Relaxed structures from a DFT study of Ir(cyclo[C(CHCH3)CHCHCHCH])(cod) adsorbed on Al/Ir-terminated IrAl(110)

They can include metastable forms and reference structures, such as a clean host or a free molecule. Learned potentials proposed many of the starting structures, and made any amorphous part.

A slab (Al56C15H20Ir57), relaxed in rev-vdW-DF2 with the first 56 atoms held:
148
Lattice="14.7277 0 0 -4.9092 12.1497 0 0 0 25" pbc="T T F"
Al 3.682 0 6
Al 11.046 0 6
Ir 1.227 0.868 6
Ir 8.591 0.868 6
Al 6.137 1.736 6
Al 13.5 1.736 6
Ir 3.682 2.603 6
Ir 11.046 2.603 6
Al 1.227 3.471 6
Al 8.591 3.471 6
Ir -1.227 4.339 6
Ir 6.137 4.339 6
Al 3.682 5.207 6
Al 11.046 5.207 6
Ir 1.227 6.075 6
Ir 8.591 6.075 6
Al -1.227 6.943 6
Al 6.137 6.943 6
Ir 3.682 7.811 6
Ir 11.046 7.811 6
Al 1.227 8.678 6
Al 8.591 8.678 6
Ir -1.227 9.546 6
Ir 6.137 9.546 6
Al -3.682 10.414 6
Al 3.682 10.414 6
Ir 1.227 11.282 6
Ir 8.591 11.282 6
Al 0 0 8.126
Al 7.364 0 8.126
Ir 4.909 0.868 8.126
Ir 12.273 0.868 8.126
Al 2.455 1.736 8.126
Al 9.819 1.736 8.126
Ir 0 2.603 8.126
Ir 7.364 2.603 8.126
Al 4.909 3.471 8.126
Al 12.273 3.471 8.126
Ir 2.455 4.339 8.126
Ir 9.819 4.339 8.126
Al 0 5.207 8.126
Al 7.364 5.207 8.126
Ir -2.455 6.075 8.126
Ir 4.909 6.075 8.126
Al 2.455 6.943 8.126
Al 9.819 6.943 8.126
Ir 0 7.811 8.126
Ir 7.364 7.811 8.126
Al -2.455 8.678 8.126
Al 4.909 8.678 8.126
Ir 2.455 9.546 8.126
Ir 9.819 9.546 8.126
Al 0 10.414 8.126
Al 7.364 10.414 8.126
Ir -2.455 11.282 8.126
Ir 4.909 11.282 8.126
Ir 1.246 0.842 10.208
Ir 8.591 0.871 10.191
Ir 3.708 2.582 10.208
Ir 11.048 2.602 10.192
Al 8.587 3.468 10.245
Ir -1.237 4.345 10.205
Ir 6.134 4.337 10.196
Ir 1.204 6.1 10.208
Ir 8.593 6.076 10.199
Ir 3.681 7.812 10.195
Ir 11.047 7.812 10.211
Ir -1.233 9.546 10.224
Ir 6.14 9.547 10.191
Ir 1.221 11.302 10.199
Ir 8.596 11.271 10.199
Al 3.689 0.016 10.297
Al 11.051 0.002 10.262
Al 6.14 1.746 10.292
Al 13.506 1.732 10.259
Al 1.227 3.471 10.263
Al 3.671 5.204 10.258
Al 11.053 5.208 10.287
Al -1.238 6.928 10.306
Al 6.126 6.938 10.252
Al 1.232 8.674 10.27
Al 8.598 8.684 10.287
Al -3.703 10.408 10.297
Al 3.701 10.419 10.25
Ir 2.514 9.565 12.248
Ir 12.272 0.87 12.269
Ir -0.012 2.599 12.272
Ir 7.39 2.62 12.274
Ir 9.792 4.284 12.255
Ir 2.455 4.351 12.267
Ir 4.896 6.067 12.269
Ir 12.253 6.074 12.33
Ir 0.02 7.812 12.344
Ir 7.309 7.805 12.255
Ir 9.81 9.543 12.327
Al 0.077 10.432 12.343
Ir -2.454 11.3 12.329
Ir 4.922 11.286 12.272
Al 7.405 0.037 12.428
Ir 4.894 0.894 12.41
Al 2.432 1.777 12.446
Al 9.833 1.714 12.527
Al 4.908 3.482 12.509
Al 12.267 3.47 12.487
Al -0.016 5.19 12.467
Al 7.331 5.197 12.487
Al 2.475 6.944 12.474
Al 9.7 6.856 12.478
Al -2.45 8.682 12.46
Al 4.912 8.677 12.533
Al 7.359 10.418 12.478
Al 9.793 12.142 12.464
C -1.876 10.596 14.347
Ir 10.98 7.773 14.363
C -0.473 8.629 14.376
C 4.905 0.263 14.547
C -0.461 11.007 14.55
C 0.336 9.852 14.584
C -1.89 9.104 14.669
H 10.711 5.051 14.8
H 1.411 9.832 14.788
H 4.093 0.903 14.928
H -0.17 7.738 14.944
H 8.574 9.036 14.911
H -2.62 11.185 14.902
H 2.122 12.06 14.996
H 7.682 6.857 15.203
H 6.475 1.564 15.307
C 6.173 0.508 15.355
C 10.603 5.902 15.479
C 9.168 8.336 15.505
H -1.984 6.037 15.563
H -2.048 9.002 15.752
C 11.815 6.492 15.93
C 8.41 7.123 15.988
H 10.498 9.934 15.988
H 8.756 4.985 16.051
C 10.299 8.871 16.162
C 9.311 5.909 16.283
H 6.017 0.228 16.413
H 7.813 7.396 16.881
C -2.792 7.215 17.253
H -1.794 7.679 17.308
H 9.554 5.859 17.358
C 10.847 8.295 17.462
H 10.011 7.88 18.046
H 11.906 6.482 18.082
H -3.465 9.114 18.069

A slab (Al56C15H20Ir57), relaxed in rev-vdW-DF2 with the first 56 atoms held:
148
Lattice="14.7277 0 0 -4.9092 12.1497 0 0 0 25" pbc="T T F"
Al 3.682 0 6
Al 11.046 0 6
Ir 1.227 0.868 6
Ir 8.591 0.868 6
Al 6.137 1.736 6
Al 13.5 1.736 6
Ir 3.682 2.603 6
Ir 11.046 2.603 6
Al 1.227 3.471 6
Al 8.591 3.471 6
Ir -1.227 4.339 6
Ir 6.137 4.339 6
Al 3.682 5.207 6
Al 11.046 5.207 6
Ir 1.227 6.075 6
Ir 8.591 6.075 6
Al -1.227 6.943 6
Al 6.137 6.943 6
Ir 3.682 7.811 6
Ir 11.046 7.811 6
Al 1.227 8.678 6
Al 8.591 8.678 6
Ir -1.227 9.546 6
Ir 6.137 9.546 6
Al -3.682 10.414 6
Al 3.682 10.414 6
Ir 1.227 11.282 6
Ir 8.591 11.282 6
Al 0 0 8.126
Al 7.364 0 8.126
Ir 4.909 0.868 8.126
Ir 12.273 0.868 8.126
Al 2.455 1.736 8.126
Al 9.819 1.736 8.126
Ir 0 2.603 8.126
Ir 7.364 2.603 8.126
Al 4.909 3.471 8.126
Al 12.273 3.471 8.126
Ir 2.455 4.339 8.126
Ir 9.819 4.339 8.126
Al 0 5.207 8.126
Al 7.364 5.207 8.126
Ir -2.455 6.075 8.126
Ir 4.909 6.075 8.126
Al 2.455 6.943 8.126
Al 9.819 6.943 8.126
Ir 0 7.811 8.126
Ir 7.364 7.811 8.126
Al -2.455 8.678 8.126
Al 4.909 8.678 8.126
Ir 2.455 9.546 8.126
Ir 9.819 9.546 8.126
Al 0 10.414 8.126
Al 7.364 10.414 8.126
Ir -2.455 11.282 8.126
Ir 4.909 11.282 8.126
Ir 1.253 0.83 10.233
Ir 8.583 0.869 10.196
Al 13.495 1.73 10.249
Ir 3.709 2.582 10.238
Ir 11.048 2.597 10.194
Ir -1.23 4.339 10.185
Ir 6.142 4.34 10.201
Ir 1.242 6.055 10.193
Ir 8.595 6.076 10.191
Al -1.234 6.939 10.242
Ir 3.689 7.808 10.185
Ir 11.037 7.812 10.189
Ir -1.256 9.583 10.234
Ir 6.136 9.553 10.192
Al 3.687 10.421 10.249
Ir 1.202 11.311 10.233
Ir 8.59 11.279 10.195
Al 3.69 0.009 10.35
Al 11.043 0.002 10.269
Al 6.139 1.736 10.31
Al 1.234 3.466 10.273
Al 8.605 3.475 10.251
Al 3.681 5.202 10.274
Al 11.046 5.202 10.262
Al 6.145 6.952 10.256
Al 1.228 8.678 10.252
Al 8.583 8.677 10.252
Al -3.696 10.406 10.292
Ir -0.014 7.778 12.229
Ir 2.495 9.562 12.247
Ir 12.27 0.872 12.276
Ir -0.062 2.598 12.254
Ir 7.439 2.624 12.275
Ir 9.83 4.337 12.27
Ir 2.454 4.353 12.306
Ir 4.935 6.119 12.263
Ir 12.26 6.066 12.267
Ir 7.376 7.823 12.27
Ir 9.766 9.508 12.276
Ir 4.907 11.28 12.274
Al 2.337 1.717 12.448
Al 5.027 3.529 12.44
Al -0.031 5.191 12.425
Al 2.466 6.969 12.41
Al -2.491 8.629 12.41
Ir -2.473 11.274 12.448
Al 9.764 12.122 12.446
Al 7.38 0.023 12.461
Ir 4.875 0.879 12.478
Al 9.853 1.731 12.525
Al 12.251 3.476 12.536
Al 7.408 5.245 12.481
Al 9.812 6.918 12.532
Al 4.937 8.698 12.519
Al 0.075 10.358 12.465
Al 7.336 10.418 12.529
Ir 3.574 2.785 14.358
C 4.756 0.062 14.537
C -1.949 10.617 14.5
H 1.727 4.82 14.598
C -2.528 11.944 14.557
C -0.487 10.757 14.725
H 5.078 5.919 14.794
H 6.193 3.791 14.898
H -2.492 9.744 14.872
C 3.486 0.744 14.993
H -3.529 12.091 14.974
H 5.662 0.351 15.078
H 0.665 7.681 15.1
C 0.382 9.813 15.179
C 2.454 4.422 15.323
H 1.428 10.121 15.3
C 5.247 3.904 15.443
H -1.003 8.161 15.467
H 1.118 2.767 15.578
H 2.999 6.474 15.585
C 0.048 8.429 15.626
C 4.821 5.324 15.696
C 2.065 3.201 15.925
C 3.316 5.49 15.974
H 3.442 0.765 16.099
H 5.502 1.937 16.19
C 4.844 2.808 16.227
H 5.426 5.747 16.524
H 0.276 8.331 16.703
H 3.114 5.509 17.059
C 2.511 2.776 17.299
H 2.225 1.724 17.456
C 4.03 2.948 17.508
H 4.242 3.928 17.962
H 1.949 3.349 18.061
H 4.382 2.2 18.234

A slab (Al56C15H20Ir57), relaxed in rev-vdW-DF2 with the first 56 atoms held:
148
Lattice="14.7277 0 0 -4.9092 12.1497 0 0 0 25" pbc="T T F"
Al 3.682 0 6
Al 11.046 0 6
Ir 1.227 0.868 6
Ir 8.591 0.868 6
Al 6.137 1.736 6
Al 13.5 1.736 6
Ir 3.682 2.603 6
Ir 11.046 2.603 6
Al 1.227 3.471 6
Al 8.591 3.471 6
Ir -1.227 4.339 6
Ir 6.137 4.339 6
Al 3.682 5.207 6
Al 11.046 5.207 6
Ir 1.227 6.075 6
Ir 8.591 6.075 6
Al -1.227 6.943 6
Al 6.137 6.943 6
Ir 3.682 7.811 6
Ir 11.046 7.811 6
Al 1.227 8.678 6
Al 8.591 8.678 6
Ir -1.227 9.546 6
Ir 6.137 9.546 6
Al -3.682 10.414 6
Al 3.682 10.414 6
Ir 1.227 11.282 6
Ir 8.591 11.282 6
Al 0 0 8.126
Al 7.364 0 8.126
Ir 4.909 0.868 8.126
Ir 12.273 0.868 8.126
Al 2.455 1.736 8.126
Al 9.819 1.736 8.126
Ir 0 2.603 8.126
Ir 7.364 2.603 8.126
Al 4.909 3.471 8.126
Al 12.273 3.471 8.126
Ir 2.455 4.339 8.126
Ir 9.819 4.339 8.126
Al 0 5.207 8.126
Al 7.364 5.207 8.126
Ir -2.455 6.075 8.126
Ir 4.909 6.075 8.126
Al 2.455 6.943 8.126
Al 9.819 6.943 8.126
Ir 0 7.811 8.126
Ir 7.364 7.811 8.126
Al -2.455 8.678 8.126
Al 4.909 8.678 8.126
Ir 2.455 9.546 8.126
Ir 9.819 9.546 8.126
Al 0 10.414 8.126
Al 7.364 10.414 8.126
Ir -2.455 11.282 8.126
Ir 4.909 11.282 8.126
Al 11.047 0.003 10.245
Ir 1.229 0.864 10.204
Ir 8.562 0.908 10.231
Ir 3.694 2.569 10.242
Ir 11.045 2.609 10.19
Ir -1.226 4.336 10.191
Ir 6.159 4.307 10.23
Ir 1.233 6.061 10.197
Ir 8.595 6.075 10.194
Al 6.144 6.947 10.249
Ir 3.684 7.808 10.181
Ir 11.047 7.809 10.192
Al 1.217 8.672 10.243
Ir 6.144 9.541 10.188
Ir -1.228 9.551 10.198
Ir 1.205 11.315 10.234
Ir 8.59 11.282 10.191
Al 13.495 1.733 10.257
Al 1.233 3.472 10.274
Al 8.601 3.485 10.284
Al 3.684 5.201 10.272
Al 11.053 5.212 10.253
Al -1.228 6.943 10.267
Al 8.593 8.678 10.264
Al -3.69 10.405 10.252
Al 3.686 10.416 10.251
Al -1.229 12.146 10.315
Al 6.12 1.73 10.351
Ir 2.438 9.523 12.231
Ir 4.941 11.288 12.243
Ir 12.27 0.853 12.269
Ir -0.04 2.603 12.265
Ir 2.439 4.346 12.303
Ir 9.863 4.374 12.272
Ir 4.934 6.134 12.254
Ir 12.261 6.07 12.272
Ir 0.001 7.805 12.271
Ir 7.37 7.822 12.275
Ir 9.817 9.536 12.269
Ir -2.501 11.216 12.279
Al 2.369 1.645 12.45
Al 9.867 1.752 12.41
Ir 7.373 2.632 12.432
Al 4.965 3.578 12.448
Al -0.029 5.213 12.45
Al 7.402 5.259 12.446
Al 2.46 6.952 12.423
Ir 4.913 0.899 12.495
Al 12.273 3.467 12.519
Al 9.825 6.963 12.53
Al -2.462 8.637 12.529
Al 4.918 8.708 12.482
Al -0.027 10.4 12.457
Al 7.375 10.408 12.523
Al 2.488 12.072 12.457
Al 9.777 12.122 12.484
Ir 3.556 2.782 14.366
C 7.827 1.903 14.458
C 6.784 2.905 14.548
C 5.72 0.766 14.577
H 2.26 5.206 14.593
C 7.198 0.579 14.714
H 8.838 2.094 14.834
H 0.101 2.421 14.805
H 1.731 0.656 14.923
C 5.516 2.198 15.004
H 7.002 3.891 14.967
H 5.127 0.026 15.122
H 2.793 9.481 15.084
C 2.969 11.627 15.138
H 4.061 11.712 15.204
C 2.392 4.393 15.322
C 1.942 1.589 15.46
H 1.284 10.309 15.521
H 0.278 4.574 15.587
H 4.4 5.098 15.57
C 2.376 10.348 15.624
C 0.747 2.469 15.707
C 3.674 4.354 15.922
C 1.097 3.944 15.976
H 5.512 2.274 16.107
H 3.708 0.695 16.218
C 3.109 1.608 16.245
H 0.145 2.048 16.537
H 2.631 10.213 16.69
H 1.148 4.145 17.059
C 3.923 3.802 17.301
C 3.251 2.431 17.52
H 5.009 3.721 17.462
H 2.257 2.565 17.973
H 3.57 4.53 18.056
H 3.837 1.853 18.25
